Relaxed structures from a DFT study of interstitial Si in GaAlAs2 (P-4m2)

They can include metastable forms and reference structures, such as a clean host or a free molecule. Learned potentials proposed many of the starting structures, and made any amorphous part.

A periodic cell (Al12As24Ga12Si, charge +2), relaxed in r2SCAN:
49
Lattice="-4.0142 -8.0284 -5.6691 4.0142 -8.0284 5.6691 -8.0284 4.0142 5.6691" pbc="T T T"
Al -6.034 -6.077 -2.823
Al -2.028 -10.142 -2.709
Al -2.029 -5.953 -2.722
As -5.876 -4.015 -1.512
As -2.047 -12.127 -1.356
As -6.042 -8.034 -1.38
As -2.044 -8.048 -1.378
As -2.015 -3.951 -1.377
Ga -7.81 -3.989 -0.111
Ga -0.004 -12.035 -0.006
Ga -4.065 -8.036 0.063
Ga -3.991 -4.009 0.06
Si -10.038 -4.046 1.303
As 0 -14.066 1.419
As -4.036 -10.058 1.448
As -0.017 -10.037 1.394
As -8.058 -6.014 1.42
As -4.039 -6.019 1.445
As -0.051 -6.02 1.419
As -8.054 -1.988 1.435
As -4.028 -2.002 1.446
As -0.006 -2.019 1.438
Al -2.006 -10.001 2.811
Al 1.979 -10.045 2.8
Al 1.958 -6.019 2.81
Al -6.041 -9.989 2.852
Al -6.032 -5.986 2.864
Al -2.036 -6.022 2.861
Al -6.022 -2.023 2.865
Al -2.036 -1.999 2.883
As 1.843 -8.036 4.176
As -6.016 -12.032 4.273
As -6.047 -8.001 4.251
As -2.045 -8.036 4.261
As -6.028 -4.005 4.269
As -2.018 -4.018 4.259
As -6.044 -0.015 4.259
Ga 3.788 -8.034 5.558
Ga -4.047 -7.99 5.668
Ga -0.081 -8.03 5.712
Ga -8.02 -4.01 5.676
Ga -4.017 -4.002 5.684
Ga -0.051 -4.036 5.715
Ga -8.023 -0.021 5.674
Ga -4.048 -0.034 5.673
As -4.019 -6.004 7.11
As -0.018 -6.034 7.129
As -4.037 -2.011 7.123
Al -2.02 -6.053 8.531

A periodic cell (Al12As24Ga12Si, charge +4), relaxed in r2SCAN:
49
Lattice="-4.0142 -8.0284 -5.6691 4.0142 -8.0284 5.6691 -8.0284 4.0142 5.6691" pbc="T T T"
Al -6.065 -6.156 -2.789
As -1.954 -4.129 -1.459
As -1.981 -12.083 -1.424
As -5.995 -8.119 -1.407
As -1.979 -8.052 -1.448
As -6.028 -4.053 -1.412
Ga -4.008 -8.057 -0.001
Ga -8.166 -4.081 0.104
Ga -4.016 -4.103 0.135
As -3.985 -10.079 1.369
As 0.036 -10.031 1.409
As -7.973 -6.095 1.409
As -3.983 -2.052 1.42
As -8.006 -2.036 1.448
As 0.026 -2.049 1.443
As 0.106 -14.095 1.47
As -3.976 -6.111 1.452
As 0.027 -6.061 1.474
Al -0.016 -12.021 2.831
Al -5.981 -10.05 2.789
Al -2.074 -9.977 2.835
Al -9.971 -6.078 2.804
Al -5.99 -6.06 2.834
Si -9.93 -2.111 2.838
Al -1.99 -2.079 2.847
Al -1.989 -6.059 2.876
Al -5.971 -2.078 2.872
As -5.977 -12.064 4.19
As -5.939 -8.07 4.215
As -1.959 -4.06 4.248
As -5.958 -0.047 4.221
As -1.973 -8.059 4.288
As 2.018 -8.064 4.263
As -5.94 -4.08 4.251
Ga -7.951 -8.029 5.532
Ga -7.946 -3.875 5.569
Ga -7.979 3.815 5.55
Ga 0.025 -8.084 5.693
Ga -3.993 -8.038 5.672
Ga 0.033 -4.063 5.655
Ga -3.939 -4.034 5.674
Ga -3.98 -0.074 5.673
Ga -7.816 -0.051 5.771
As 0.056 -6.064 7.061
As -3.92 -6.049 7.061
As -3.975 -2.054 7.087
Al -1.937 -6.076 8.489
Al -5.875 -5.989 8.457
Al -5.947 -2.047 8.505

A periodic cell (Al12As24Ga12Si), relaxed in r2SCAN:
49
Lattice="-4.0142 -8.0284 -5.6691 4.0142 -8.0284 5.6691 -8.0284 4.0142 5.6691" pbc="T T T"
Al -1.973 -10.065 -2.707
Al -6.122 -5.965 -2.709
Al -1.959 -5.92 -2.71
As -1.979 -12.122 -1.394
As -6.054 -8.007 -1.384
As -1.968 -7.987 -1.391
As -6.165 -3.971 -1.312
As -2.037 -3.918 -1.341
Ga -3.987 -7.977 -0.032
Ga 0.001 -8.042 0.043
Ga -4.094 -3.999 0.019
Ga -0.021 -3.917 0.016
Ga -8.313 -3.994 0.097
Si -11.072 -4.032 1.244
As -3.955 -9.999 1.306
As -0.034 -10.12 1.359
As -8.083 -6.046 1.437
As -4.04 -6.01 1.43
As -0.034 -5.973 1.367
As -4.045 -1.997 1.441
As -8.074 -1.938 1.428
As -0.03 -13.924 1.716
As -0.048 -2.157 1.733
Al -5.98 -9.947 2.62
Al -2.017 -10.085 2.825
Al -6.06 -6.032 2.825
Al -2.014 -6.014 2.815
Al -6.069 -1.989 2.833
Al -2.118 -2.014 2.95
As -5.79 -12.046 3.764
As 1.88 -8.057 3.99
As -6.03 -8.077 4.194
As -1.966 -8.048 4.191
As -6.063 -4.018 4.226
As -6.066 0.041 4.225
As -2.05 -4.051 4.279
Ga -3.997 -8.053 5.577
Ga 0.05 -8.072 5.632
Ga -0.002 -4.035 5.645
Ga -8.012 -8.151 5.66
Ga -4.064 -4.046 5.654
Ga -4.064 0.016 5.658
As -4.048 -6.078 7.01
As 0.065 -6.078 7.011
As -4.048 -2.009 7.021
Al -1.979 -6.126 8.305
Al -6.059 -6.108 8.391
Al -6.058 -1.961 8.409
Ga -3.939 -4.024 10.507

A periodic cell (Al12As24Ga12Si, charge +1, atomic moments summing to 0.4 μB), relaxed in r2SCAN:
49
Lattice="-4.0142 -8.0284 -5.6691 4.0142 -8.0284 5.6691 -8.0284 4.0142 5.6691" pbc="T T T"
Ga -4.007 -8.017 -5.654
Al -6.078 -6.087 -2.82
As -1.957 -12.014 -1.398
As -6.034 -8.073 -1.405
As -1.972 -7.991 -1.412
As -6.037 -4.033 -1.419
As -1.984 -3.979 -1.415
Ga -3.991 -8.052 -0.031
Ga -3.995 -4.057 -0.02
Ga -8.043 -4.031 0.028
Ga 0.007 -3.988 0.035
Si -2.018 -12.015 1.265
As 0.016 -14.009 1.425
As -3.995 -10.082 1.393
As 0.103 -9.917 1.423
As -3.997 -6.062 1.382
As -8.019 -6.049 1.429
As -4.023 -2.072 1.41
As -8.023 -2.017 1.426
As 0.022 -5.978 1.453
As 0.018 -1.982 1.45
Al -6.003 -10.109 2.836
Al -5.989 -6.019 2.799
Al -2.008 -6.048 2.805
Al -6.013 -2.022 2.834
Al -2.014 -2.007 2.814
Al -1.946 -9.981 2.853
Al -10.014 -5.968 2.852
Al 2.023 -6.041 2.877
Al -10.01 -1.963 2.86
As -5.882 -8.051 4.162
As -6.002 -4.03 4.223
As -2.095 -4.032 4.183
As -6.021 -12.084 4.261
As -1.997 -8.014 4.252
As 2.007 -8.017 4.301
As -6.029 -0.049 4.285
Ga -7.795 -7.932 5.619
Ga -0.179 -4.164 5.627
Ga -0.019 -8.131 5.676
Ga -3.966 -8.042 5.698
Ga -4.043 -4.027 5.69
Ga -7.97 -3.925 5.664
Ga -4.025 -0.036 5.697
As -0.1 -6.178 7.111
As -4.008 -6.034 7.089
As -4.009 -2.035 7.12
Al -5.957 -5.972 8.538
Al -2.062 -6.091 8.553

A periodic cell (Al12As24Ga12Si, charge +3, atomic moments summing to 0.5 μB), relaxed in r2SCAN:
49
Lattice="-4.0142 -8.0284 -5.6691 4.0142 -8.0284 5.6691 -8.0284 4.0142 5.6691" pbc="T T T"
Al -6.046 -6.13 -2.796
As -1.971 -8.041 -1.457
As -1.986 -12.083 -1.425
As -5.989 -8.107 -1.415
As -1.937 -4.109 -1.423
As -6.064 -4.042 -1.378
Ga -3.994 -8.046 -0.012
Ga -8.138 -4.095 0.116
Ga -4.016 -4.082 0.126
As 0.093 -14.133 1.431
As -3.977 -10.067 1.369
As 0.035 -10.003 1.388
As -7.988 -6.119 1.432
As 0.018 -2.054 1.421
As -3.991 -2.035 1.433
As -3.976 -6.099 1.453
As 0.029 -6.077 1.473
As -8.025 -2.039 1.455
Al -0.022 -12.03 2.829
Al -5.974 -10.056 2.789
Al -2.054 -9.993 2.838
Al -9.995 -6.077 2.806
Al -5.991 -6.059 2.831
Si -9.956 -2.088 2.839
Al -1.983 -2.073 2.842
Al -1.986 -6.065 2.876
Al -5.983 -2.064 2.869
As -5.948 -12.072 4.18
As -5.949 -8.071 4.209
As -5.93 -4.073 4.234
As -1.955 -4.059 4.249
As -5.969 -0.046 4.233
As -1.973 -8.064 4.292
As 2.043 -8.067 4.26
Ga -7.959 -8.04 5.552
Ga -7.938 -3.9 5.57
Ga -7.94 3.846 5.566
Ga 0.046 -8.084 5.676
Ga -4.002 -8.047 5.674
Ga 0.039 -4.059 5.663
Ga -3.94 -4.046 5.672
Ga -3.981 -0.075 5.667
Ga -7.863 -0.073 5.756
As -3.925 -6.058 7.07
As 0.058 -6.068 7.058
As -3.973 -2.058 7.085
Al -1.932 -6.08 8.493
Al -5.894 -6 8.469
Al -5.951 -2.052 8.506

A periodic cell (Al12As24Ga12Si, charge +2), relaxed in r2SCAN:
49
Lattice="-4.0142 -8.0284 -5.6691 4.0142 -8.0284 5.6691 -8.0284 4.0142 5.6691" pbc="T T T"
Al -6.044 -6.046 -2.877
Al -2 -10.108 -2.804
Al -2.006 -6.014 -2.808
As -6.22 -8.076 -1.528
As -1.988 -12.095 -1.406
As -1.978 -8.061 -1.385
As -6.031 -4.141 -1.359
As -2.004 -4.027 -1.411
Ga -4.278 -8.048 -0.183
Ga 0.001 -12.106 0.022
Ga -8.045 -4.072 0.049
Ga -3.992 -4.058 -0.01
Ga -12.013 -4.039 0.015
Ga -0.002 -4.017 0.006
Si -2.173 -8.128 1.26
As -3.99 -10.079 1.432
As 0.009 -10.078 1.438
As -3.988 -6.085 1.44
As 0.023 -6.029 1.431
As -4.02 -2.056 1.388
As 0.02 -2.027 1.44
As 0.009 -14.093 1.452
As -8.024 -6.069 1.462
As -8.029 -2.075 1.462
Al -2.021 -2.073 2.785
Al -6 -2.024 2.825
Al -6.022 -10.057 2.891
Al -6.021 -6.113 2.866
Al -1.959 -6.02 2.938
Al -1.969 -10.174 2.966
As -5.882 -4.056 4.183
As -5.996 -12.082 4.261
As -6.013 -8.073 4.298
As -2.027 -8.095 4.301
As 2.033 -8.057 4.269
As -1.989 -4.002 4.282
As -6.039 -0.043 4.257
Ga -7.809 -4.034 5.628
Ga -4.036 -8.086 5.74
Ga 0.034 -8.065 5.671
Ga -3.968 -4.053 5.72
Ga 0.036 -4.085 5.658
Ga -4.094 -0.043 5.726
As -4.005 -6.06 7.11
As -0.03 -6.061 7.086
As -3.991 -2.048 7.115
Al -2.011 -6.056 8.531
Al -5.993 -6.029 8.534
Al -5.987 -2.057 8.533

A periodic cell (Al12As24Ga12Si, charge +2), relaxed in r2SCAN:
49
Lattice="-4.0142 -8.0284 -5.6691 4.0142 -8.0284 5.6691 -8.0284 4.0142 5.6691" pbc="T T T"
Al -6.025 -6.005 -2.828
As -2.045 -4.017 -1.451
As -1.973 -12.025 -1.384
As -6.015 -8.003 -1.421
As -2.013 -8.014 -1.444
As -6.012 -4.008 -1.433
Ga -8.026 -8.008 -0.016
Ga -4.005 -8.028 -0.018
Ga -8.008 -4.002 -0.009
Ga -4.02 -4.014 -0.007
Ga -4.039 -12.033 0.116
As -0.003 -14.047 1.434
As -4.012 -9.994 1.437
As -0.002 -10.009 1.433
As 0.019 -6.061 1.391
As -7.999 -6.012 1.393
As -4.021 -6.026 1.387
As -8.02 -2.004 1.401
As -4.021 -2.002 1.385
As 0.011 -1.948 1.382
Al -6.016 -10.022 2.834
Al -2.009 -10.041 2.84
Al -2.063 -6.087 2.825
Al -9.951 -5.97 2.822
Al -6.007 -6.023 2.82
Si -0.011 -3.982 2.814
Al -10.009 -2.003 2.811
Al -6.016 -1.99 2.799
Al -2.07 -1.938 2.831
As -5.98 -12.033 4.215
As -6.017 -8.019 4.231
As -2.01 -8.045 4.248
As 2.002 -8.031 4.246
As -5.992 -4 4.195
As -5.984 0.013 4.2
As -2.071 -4.014 4.272
Ga -8.021 0 5.524
Ga -7.995 -11.913 5.569
Ga -8.005 -4.108 5.568
Ga -7.922 -8.014 5.745
Ga -4.023 -8.036 5.659
Ga -0.006 -8.018 5.658
Ga -4.117 -4.027 5.761
As -4.018 -6.056 7.102
As -0.002 -6.043 7.105
As -3.996 -1.977 7.075
Al -6.014 -6.02 8.503
Al -2.013 -6.003 8.491
Al -5.96 -2.044 8.503

A periodic cell (Al12As24Ga12Si, charge +1, atomic moments summing to 0.5 μB), relaxed in r2SCAN:
49
Lattice="-4.0142 -8.0284 -5.6691 4.0142 -8.0284 5.6691 -8.0284 4.0142 5.6691" pbc="T T T"
Al -2.039 -9.924 -2.854
Al -5.966 -6.01 -2.798
As -1.912 -11.998 -1.467
As -5.999 -7.986 -1.355
As -2.004 -7.954 -1.387
As -5.99 -4.004 -1.409
As -2.007 -3.995 -1.423
Si -4.016 -10.601 -0.875
Ga -8.037 -7.992 0.022
Ga -8.001 -4.003 0.004
Ga -3.984 -4.014 0.027
Ga -3.991 -7.876 0.098
As 0.029 -1.971 1.35
As 0.023 -14.055 1.431
As -4.007 -9.977 1.432
As 0.021 -10.003 1.432
As -8.021 -5.989 1.442
As 0.002 -5.986 1.392
As -7.997 -2.004 1.43
As -3.994 -5.939 1.519
As -3.959 -2.086 1.498
Al -1.973 -10.05 2.834
Al -6.041 -10.029 2.832
Al 1.967 -6.044 2.827
Al -10.004 -1.97 2.835
Al -1.898 -1.928 2.847
Al 2.017 -10.019 2.855
Al -1.937 -6.055 2.862
Al -6.031 -5.998 2.869
Al -5.997 -2.005 2.851
As -5.987 -12.026 4.229
As -6.02 -8.024 4.244
As -1.998 -8.059 4.267
As 1.995 -8.021 4.271
As -6.008 -3.999 4.268
As -2.058 -3.997 4.252
As -6.008 0 4.252
Ga 0.041 -5.233 5.037
Ga -8.002 -12.003 5.623
Ga -8.02 0.02 5.636
Ga 0 -8.184 5.741
Ga -4.013 -8.037 5.676
Ga -8.013 -3.992 5.672
Ga -7.968 -8.018 5.75
Ga -4.057 -4.006 5.764
As -4.012 -6.034 7.106
As -4.032 -1.978 7.113
As 0.015 -6.207 7.214
Al -2.031 -6.023 8.533

A periodic cell (Al12As24Ga12Si, charge +1, atomic moments summing to 0.5 μB), relaxed in r2SCAN:
49
Lattice="-4.0142 -8.0284 -5.6691 4.0142 -8.0284 5.6691 -8.0284 4.0142 5.6691" pbc="T T T"
Al -2.041 -10.06 -2.834
Al -2.045 -6.073 -2.808
Al -6.023 -6.013 -2.841
As -1.979 -12.063 -1.427
As -2.04 -8.069 -1.41
As -6.032 -8.006 -1.434
As -2.024 -4.053 -1.428
As -6.04 -4.016 -1.435
Ga -0.004 -12.078 0.015
Ga -3.92 -12.006 0.038
Ga -4.037 -8.028 0.002
Ga -8.044 -4.091 -0.034
Ga -0.033 -4.053 0.009
Ga -4.032 -4.024 -0.028
Ga -0.092 -8.04 0.084
As -0.007 -14.084 1.414
As -0.046 -10.075 1.426
As -4.019 -10.013 1.438
As -8.09 -6.059 1.392
As -4.047 -6.01 1.394
As -3.987 -2.033 1.411
As 0.026 -2.001 1.353
As -0.108 -6.027 1.481
As -8.033 -2.2 1.505
Al -6.011 -10.065 2.842
Al -6.094 -6.084 2.762
Al -5.97 -2.049 2.829
Al -1.947 -1.914 2.76
Al 1.917 -10.075 2.862
Al -2.029 -10.037 2.854
Al 1.915 -6.043 2.856
Al -2.16 -5.982 2.968
As -6.034 -12.083 4.197
As 1.994 -8.055 4.234
As -1.809 -3.852 4.194
As -6.066 -0.039 4.213
As -6.027 -8.089 4.28
As -2.018 -8.063 4.295
As -6.114 -4.06 4.283
Si -4.33 -5.768 4.72
Ga -3.771 -3.635 5.646
Ga -4.047 0.025 5.607
Ga 0.006 -8.048 5.68
Ga -3.999 -8.29 5.765
As -4.099 -6.152 7.119
As 0.011 -6.024 7.065
As -4.056 -1.868 7.174
Al -1.992 -6.056 8.461
Ga -4.009 -4.018 11.295

A periodic cell (Al12As24Ga12Si), relaxed in r2SCAN:
49
Lattice="-4.0142 -8.0284 -5.6691 4.0142 -8.0284 5.6691 -8.0284 4.0142 5.6691" pbc="T T T"
Al -2.054 -10.049 -2.884
Al -6.08 -5.963 -2.891
Al -2.079 -6.076 -2.843
As -1.967 -12.069 -1.482
As -6.079 -7.95 -1.485
As -6.076 -3.989 -1.454
As -2.103 -8.067 -1.438
As -2.101 -4.081 -1.416
Ga -8.084 -4.11 -0.053
Ga -3.899 -11.976 -0.014
Ga -4.091 -7.994 -0.037
Ga -0.079 -4.057 -0.001
Ga -4.087 -4.029 -0.008
Ga -0.164 -8.001 0.074
As 0.04 -1.939 1.255
As -0.046 -14.069 1.371
As -0.101 -10.062 1.4
As -4.049 -9.985 1.392
As -8.076 -6.056 1.384
As -4.113 -6.008 1.401
As -4.029 -2.002 1.394
As -0.217 -6.01 1.506
As -8.058 -2.235 1.481
Al -1.928 -1.799 2.639
Al -6.032 -10.005 2.814
Al -2.074 -10.005 2.831
Al -6.085 -6.07 2.836
Al 1.873 -6.053 2.777
Al -6.005 -2.08 2.848
Al 1.836 -10.113 2.873
Al -2.335 -5.906 3.082
As -1.649 -3.715 4.01
As -6.047 -12.05 4.125
As 1.951 -8.05 4.184
As -6.102 -0.044 4.201
As -6.019 -8.079 4.278
As -2.07 -8.043 4.282
As -6.217 -4.087 4.276
Si -4.327 -5.462 4.997
Ga -8.032 -8.054 5.644
Ga -0.04 -8.026 5.64
Ga -3.467 -3.445 5.559
Ga -4.084 0.059 5.587
Ga -4.042 -8.328 5.744
As -0.072 -5.993 7.026
As -4.057 -1.812 7.142
As -4.212 -6.364 7.179
Al -2.097 -6.062 8.43
Ga -4.017 -3.971 11.201

A periodic cell (Al12As24Ga12Si), relaxed in r2SCAN:
49
Lattice="-4.0142 -8.0284 -5.6691 4.0142 -8.0284 5.6691 -8.0284 4.0142 5.6691" pbc="T T T"
Al -2.05 -10.066 -2.837
Al -6.022 -6.067 -2.781
As -1.779 -7.957 -1.593
As -2.026 -3.976 -1.501
As -2.025 -12.059 -1.417
As -6.203 -8.141 -1.423
As -6.068 -4.013 -1.447
Ga -4.025 -3.767 -0.129
Ga -0.025 -12.063 0.018
Ga -3.376 -7.344 0.031
Ga -8.091 -4.057 -0.022
Ga -0.068 -4.033 -0.022
Ga -0.088 -0.063 0.043
Si -5.243 -8.373 0.775
As -8.011 -2.015 1.322
As -0.041 -14.085 1.428
As -0.049 -10.027 1.385
As -8.1 -6.077 1.371
As 0.033 -6.049 1.37
As -0.062 -2.062 1.447
As -4.044 -1.902 1.39
As -3.846 -5.497 1.507
As -4.155 -10.324 1.55
Al -5.942 -6.42 2.503
Al -9.998 -1.94 2.715
Al -2.058 -10.022 2.806
Al -6.052 -2.131 2.796
Al -2.064 -2.091 2.824
Al -6.156 -10.213 2.927
Al -1.899 -5.947 2.853
As -5.975 -4.233 4.067
As -2.039 -7.996 4.179
As 1.964 -8.03 4.232
As -6.17 -0.103 4.166
As -6.133 -12.195 4.307
As -6.07 -8.146 4.254
As -1.974 -4.02 4.305
Ga -4.032 -8.036 5.61
Ga -0.043 -7.975 5.645
Ga -4.061 -4.063 5.592
Ga -7.867 -4.036 5.589
Ga -4.229 -0.048 5.622
Ga 0 -4.123 5.68
As -4.05 -6.037 7.031
As -4.07 -2.079 7.047
As -0.011 -6.067 7.134
Al -6.044 -5.992 8.446
Al -2.075 -6.099 8.48
Al -6.028 -2.016 8.492

A periodic cell (Al12As24Ga12Si), relaxed in r2SCAN:
49
Lattice="-4.0142 -8.0284 -5.6691 4.0142 -8.0284 5.6691 -8.0284 4.0142 5.6691" pbc="T T T"
Al -2.033 -9.918 -2.846
Al -6.006 -6.006 -2.809
As -1.924 -11.951 -1.465
As -6.002 -7.962 -1.356
As -2.014 -7.945 -1.396
As -5.983 -4.003 -1.404
As -2.018 -3.987 -1.426
Si -4.022 -10.702 -0.851
Ga -8.034 -7.988 0.028
Ga -7.994 -3.99 0.006
Ga 0.037 -12.018 0.071
Ga -3.998 -7.885 0.094
Ga -3.984 -4.019 0.051
As 0.008 -14.047 1.429
As -4.01 -9.976 1.428
As 0.015 -9.992 1.432
As -8.009 -5.974 1.443
As 0.011 -5.978 1.35
As -8 -1.994 1.44
As 0.03 -1.976 1.358
As -3.945 -5.951 1.537
As -3.945 -2.088 1.523
Al -1.986 -10.056 2.836
Al -6.043 -10.028 2.831
Al -10.017 -1.964 2.836
Al 2.018 -10.017 2.85
Al -6.002 -6 2.857
Al -1.865 -6.043 2.913
Al 1.913 -6.026 2.873
Al -5.991 -2.009 2.86
Al -1.879 -1.923 2.89
As -5.987 -12.025 4.235
As -6.024 -8.021 4.248
As -6.003 0.008 4.245
As -1.999 -8.084 4.279
As 1.998 -8.04 4.281
As -6.002 -4.01 4.27
As -2.071 -3.962 4.273
Ga 0.017 -5.49 4.798
Ga -8.003 -12.013 5.631
Ga -8.019 0.028 5.616
Ga -4.012 -8.027 5.675
Ga -8.019 -3.986 5.652
Ga 0 -8.175 5.79
Ga -4.051 -3.973 5.776
As -4.005 -6.02 7.108
As -4.061 -1.96 7.148
As 0.009 -6.112 7.17
Al -1.998 -6.021 8.519

A periodic cell (Al12As24Ga12Si, charge +1, atomic moments summing to 0.5 μB), relaxed in r2SCAN:
49
Lattice="-4.0142 -8.0284 -5.6691 4.0142 -8.0284 5.6691 -8.0284 4.0142 5.6691" pbc="T T T"
Al -2.059 -10.038 -2.857
Al -6.06 -5.986 -2.867
Al -2.075 -6.055 -2.83
As -6.067 -7.98 -1.461
As -6.069 -3.994 -1.453
As -2.023 -12.041 -1.448
As -2.07 -8.05 -1.43
As -2.057 -4.037 -1.448
Ga -8.08 -4.076 -0.061
Ga -0.048 -12.061 -0.001
Ga -3.967 -11.98 0.016
Ga -4.071 -7.999 -0.027
Ga -4.062 -3.994 -0.045
Ga -0.058 -4.034 -0.016
Ga -0.115 -8.018 0.057
As 0.009 -1.982 1.329
As -0.038 -14.065 1.392
As -4.059 -9.983 1.41
As -0.085 -10.049 1.409
As -8.103 -6.032 1.378
As -4.077 -5.983 1.377
As -4.022 -1.994 1.383
As -0.132 -6.007 1.455
As -8.063 -2.199 1.489
Al -1.974 -1.881 2.721
Al 1.882 -10.061 2.838
Al -6.038 -10.031 2.826
Al -2.072 -10.013 2.831
Al -6.105 -6.056 2.763
Al 1.883 -6.021 2.834
Al -5.998 -2.025 2.808
Al -2.172 -5.959 2.925
As -6.07 -12.053 4.172
As 1.962 -8.034 4.204
As -1.851 -3.825 4.154
As -6.088 -0.018 4.198
As -6.059 -8.06 4.272
As -2.057 -8.032 4.273
As -6.118 -4.027 4.274
Si -4.305 -5.762 4.715
Ga -3.821 -3.571 5.595
Ga -4.072 0.048 5.598
Ga -0.025 -8.012 5.651
Ga -4.042 -8.289 5.759
As -0.033 -5.995 7.045
As -4.133 -6.167 7.103
As -4.084 -1.84 7.164
Al -2.036 -6.035 8.442
Ga -4.04 -3.996 11.27

A periodic cell (Al24As48Ga24Si, charge +2), relaxed in r2SCAN:
97
Lattice="8.0284 0 -11.3381 4.0142 12.0426 -5.6691 8.0284 4.0142 11.3381" pbc="T T T"
As 10.037 8.03 -12.758
As 10.027 12.041 -12.745
As 14.058 12.035 -12.735
Ga 12.03 8.012 -11.33
Ga 12.02 12.036 -11.324
As 8.018 2.015 -9.925
As 8.032 6.02 -9.922
As 12.047 6.011 -9.908
As 8.028 10.04 -9.916
As 12.065 10.02 -9.927
As 16.045 14.046 -9.93
Al 10.036 6.033 -8.515
Al 6.025 9.991 -8.508
Al 10.052 10.002 -8.544
Al 14.063 10.027 -8.499
Al 14.054 14.049 -8.501
Al 10.038 2.077 -8.429
As 10.196 12.042 -7.19
As 6.025 4.01 -7.093
As 10.044 4.067 -7.056
As 6.027 8.001 -7.101
As 10.039 8.034 -7.096
As 14.057 8.024 -7.09
As 6.024 12.04 -7.079
As 14.085 12.04 -7.099
Ga 8.266 12.051 -5.792
Ga 8.02 4.02 -5.667
Ga 12.068 4.019 -5.657
Ga 8.026 7.999 -5.699
Ga 12.048 8.026 -5.684
Ga 16.075 12.035 -5.671
Ga 12.121 12.041 -5.648
Si 6.034 12.017 -4.407
As 8.047 2.012 -4.263
As 4.017 6.017 -4.252
As 12.034 6.032 -4.26
As 4.01 10.031 -4.259
As 8.038 10.036 -4.256
As 12.044 10.027 -4.256
As 16.049 10.034 -4.253
As 16.06 14.044 -4.254
As 12.05 14.053 -4.255
As 4.011 2.003 -4.247
As 8.029 6.026 -4.246
Al 6.035 2.038 -2.875
Al 14.041 6.06 -2.871
Al 18.056 10.057 -2.858
Al 6.021 5.998 -2.846
Al 10.038 6.021 -2.839
Al 10.069 10.049 -2.808
Al 14.049 10.037 -2.836
Al 10.074 14.039 -2.809
Al 14.055 14.049 -2.833
Al 18.038 14.06 -2.811
Al 6.02 9.941 -2.741
As 13.904 4.013 -1.522
As 2.007 4.042 -1.436
As 6.018 4.003 -1.423
As 10.011 4.015 -1.429
As 6.032 7.956 -1.375
As 10.027 8.025 -1.431
As 14.045 8.03 -1.423
As 10.05 12.044 -1.404
As 14.049 12.043 -1.428
Ga 15.826 4.025 -0.109
Ga 4.005 4.041 -0.028
Ga 8.02 4.018 -0.001
Ga 11.982 4.013 0.018
Ga 8.054 8.014 0.028
Ga 12.035 8.036 -0.01
Ga 16.06 8.061 -0.034
Ga 8.06 12.03 0.022
Ga 12.065 12.042 0.011
Ga 16.045 12.045 -0.007
As 4.034 2.008 1.415
As 8.041 6.009 1.433
As 12.042 6.027 1.41
As 8.036 10.025 1.428
As 12.041 10.032 1.415
As 12.051 14.058 1.424
Al 6.033 6.025 2.834
Al 10.045 6.019 2.841
Al 10.045 10.029 2.836
Al 14.046 10.013 2.813
Al 10.027 14.011 2.796
Al 14.02 6.009 2.854
As 6.023 4.017 4.241
As 10.034 4.011 4.242
As 10.031 8.026 4.245
As 10.044 12.041 4.243
Ga 12.052 12.008 5.638
Ga 8.033 4.012 5.658
Ga 12.022 4.012 5.669
Ga 8.033 8.026 5.672
Ga 12.033 8.025 5.657
As 8.033 6.01 7.09
Al 10.035 6.063 8.497

A periodic cell (Al24As48Ga24Si, charge +4), relaxed in r2SCAN:
97
Lattice="8.0284 0 -11.3381 4.0142 12.0426 -5.6691 8.0284 4.0142 11.3381" pbc="T T T"
As 10.067 8.026 -12.767
As 14.061 12.067 -12.775
As 10.027 12.004 -12.734
Ga 12.073 8.055 -11.35
Ga 12.026 12.047 -11.334
As 8.103 1.989 -9.882
As 12.099 6.035 -9.945
As 8.028 6.066 -9.935
As 12.062 10.043 -9.927
As 8.032 10.057 -9.888
As 16.043 14.039 -9.906
Si 10.115 1.935 -8.51
Al 7.983 4.068 -8.509
Al 10.138 6.104 -8.547
Al 10.059 10.046 -8.506
Al 14.061 10.055 -8.511
Al 14.055 14.053 -8.465
As 10.057 3.945 -7.131
As 5.983 4.022 -7.084
As 10.052 8.033 -7.076
As 6.018 8.063 -7.07
As 14.056 8.051 -7.105
As 10.036 12.041 -7.072
As 14.047 12.04 -7.088
As 6.037 12.054 -7.105
Ga 8.036 8.027 -5.68
Ga 12.077 8.056 -5.675
Ga 8.025 11.996 -5.673
Ga 16.043 12.042 -5.673
Ga 12.053 12.053 -5.663
Ga 7.99 3.982 -5.525
Ga 12.247 4.026 -5.54
As 8.053 10.017 -4.252
As 12.052 10.045 -4.253
As 16.059 10.035 -4.266
As 16.034 14.04 -4.251
As 12.011 14.058 -4.253
As 4.023 1.992 -4.243
As 8.029 1.965 -4.209
As 8.045 6.04 -4.239
As 4.03 6.05 -4.238
As 12.038 6.059 -4.244
As 4.006 10.019 -4.227
Al 14.068 6.025 -2.852
Al 6.045 10.029 -2.875
Al 14.063 10.033 -2.859
Al 18.05 10.054 -2.863
Al 18.03 14.043 -2.852
Al 14.024 14.054 -2.853
Al 6.011 2.004 -2.803
Al 6.028 6.024 -2.812
Al 10.049 6.019 -2.811
Al 10.06 10.025 -2.838
Al 10.047 14.039 -2.799
As 2.057 4.021 -1.462
As 6.03 4.01 -1.407
As 10.031 4.021 -1.417
As 14.008 4.029 -1.432
As 10.036 8.031 -1.424
As 14.027 8.024 -1.428
As 6.041 8.054 -1.43
As 10.049 12.03 -1.429
As 14.022 12.035 -1.444
Ga 16.089 8.065 -0.153
Ga 16.048 12.229 -0.131
Ga 4.021 4.037 -0.007
Ga 8.037 4.023 0.011
Ga 12.018 3.991 0.009
Ga 8.042 8.037 -0.001
Ga 12.027 8.028 -0.006
Ga 8.078 12.055 -0.003
Ga 12.039 12.066 -0.004
As 4.002 1.999 1.427
As 8.05 6.032 1.411
As 12.046 6.02 1.396
As 8.019 10.049 1.398
As 12.005 10.042 1.387
As 12.031 14.062 1.41
Al 10.043 6.013 2.83
Al 6.062 6.057 2.831
Al 10.014 10.069 2.819
Al 13.941 10.142 2.824
Al 10.042 14.048 2.834
Al 14.027 14.053 2.815
Al 13.971 5.929 2.865
As 6.048 4.035 4.219
As 10.034 4.009 4.231
As 10.007 8.042 4.204
As 10.018 12.054 4.245
Ga 12.027 15.872 5.533
Ga 8.05 4.022 5.665
Ga 12.011 4.011 5.663
Ga 8.016 8.039 5.658
Ga 12.015 12.044 5.651
Ga 11.851 8.041 5.773
As 8.024 6.03 7.067
Al 10.016 6.021 8.473
